Relaxed point defects in NaCsMnAs2O6 (Pc)

Each is one defect in a periodic cell, named by the atoms that it adds and removes. Nearby atoms may have rearranged, and its site needn't be the most stable one. Unless it was free, the lattice is the bulk crystal's, which may come from another functional.

One O vacancy (As16Cs8Mn8Na8O47), relaxed in r2SCAN+U:
87
Lattice="0 12.892 0 -6.8048 -6.446 -9.7193 -0.6137 25.784 19.3017" pbc="T T T"
Mn -6.393 6.888 -7.658
Mn -6.76 0.222 -7.073
Cs -4.869 3.544 -6.831
O -4.713 6.554 -6.381
O -5.349 -0.43 -5.768
As -4.94 6.732 -4.717
O -5.921 8.174 -4.499
O -5.993 1.936 -4.427
As -5.37 0.3 -4.234
O -5.824 5.431 -4.096
O -3.483 6.905 -3.927
O -3.762 0.464 -3.791
O -6.394 12.345 -3.235
Cs -3.988 3.43 -2.575
Cs -4.992 10.065 -2.156
Na -2.319 0.007 -1.994
Na -2.365 7.006 -1.888
O -6.079 7.43 -1.525
O -5.578 14.215 -1.219
O -5.791 4.851 -0.596
As -5.523 6.55 -0.201
O -3.881 6.785 0.006
O -3.593 12.731 0.049
As -0.136 10.652 0.105
As -5.164 13.291 0.131
As -0.442 4.578 0.186
O -6.225 11.888 0.167
O -6.426 19.826 1.163
O -1.113 5.483 1.489
O -0.536 11.631 1.496
O -5.42 14.221 1.514
Na -2.874 6.835 2.111
Na -2.579 12.422 2.213
Cs -3.338 16.081 2.223
Cs -5.723 9.713 2.264
O -5.996 17.471 3.058
O -1.06 14.035 3.257
O -1.289 7.888 3.541
O -4.276 12.066 3.585
O -7.071 11.976 3.731
O -3.6 18.595 3.915
As -5.218 18.381 4.236
O -5.872 20.02 4.341
As -5.646 12.543 4.388
O -5.691 14.304 4.589
As -0.953 14.909 4.75
As -1.041 8.875 4.946
As -7.248 15.265 5.083
O -5.343 17.703 5.774
O -1.716 13.858 5.907
O -5.477 24.878 6.009
Na -3.108 19.089 6.27
O -1.785 20.913 6.251
Na -3.362 12.402 6.829
Mn -0.392 12.711 6.93
Mn -6.582 18.631 7.133
Cs -5.601 22.179 7.421
Mn -6.616 25.923 7.357
Cs -3.658 15.963 7.683
Mn -0.66 20.122 7.773
O -4.795 19.415 7.869
O -1.581 24.504 8.169
O -1.715 18.35 8.337
O -4.865 26.111 8.514
As -0.649 23.245 8.896
As -4.747 19.123 9.579
O -5.738 30.422 9.563
As -1.371 18.497 10.019
O -1.387 20.24 10.101
O -5.892 20.349 10.087
O -6.011 24.153 10.08
As -5.064 25.655 10.139
O -1.126 23.217 10.591
O -6.003 26.825 10.907
O -3.68 25.275 10.966
Mn -0.479 21.396 11.573
Cs -4.008 22.206 11.704
Mn -0.79 24.844 11.794
Na -3.752 25.627 13.223
O -1.414 21.421 13.369
O -1.597 25.626 13.477
Na -2.197 32.306 14.117
As -0.868 26.938 14.338
O -1.107 33.398 15.914
O -1 26.515 16.006
O -1.289 37.343 18.03
O -1.26 31.393 18.108
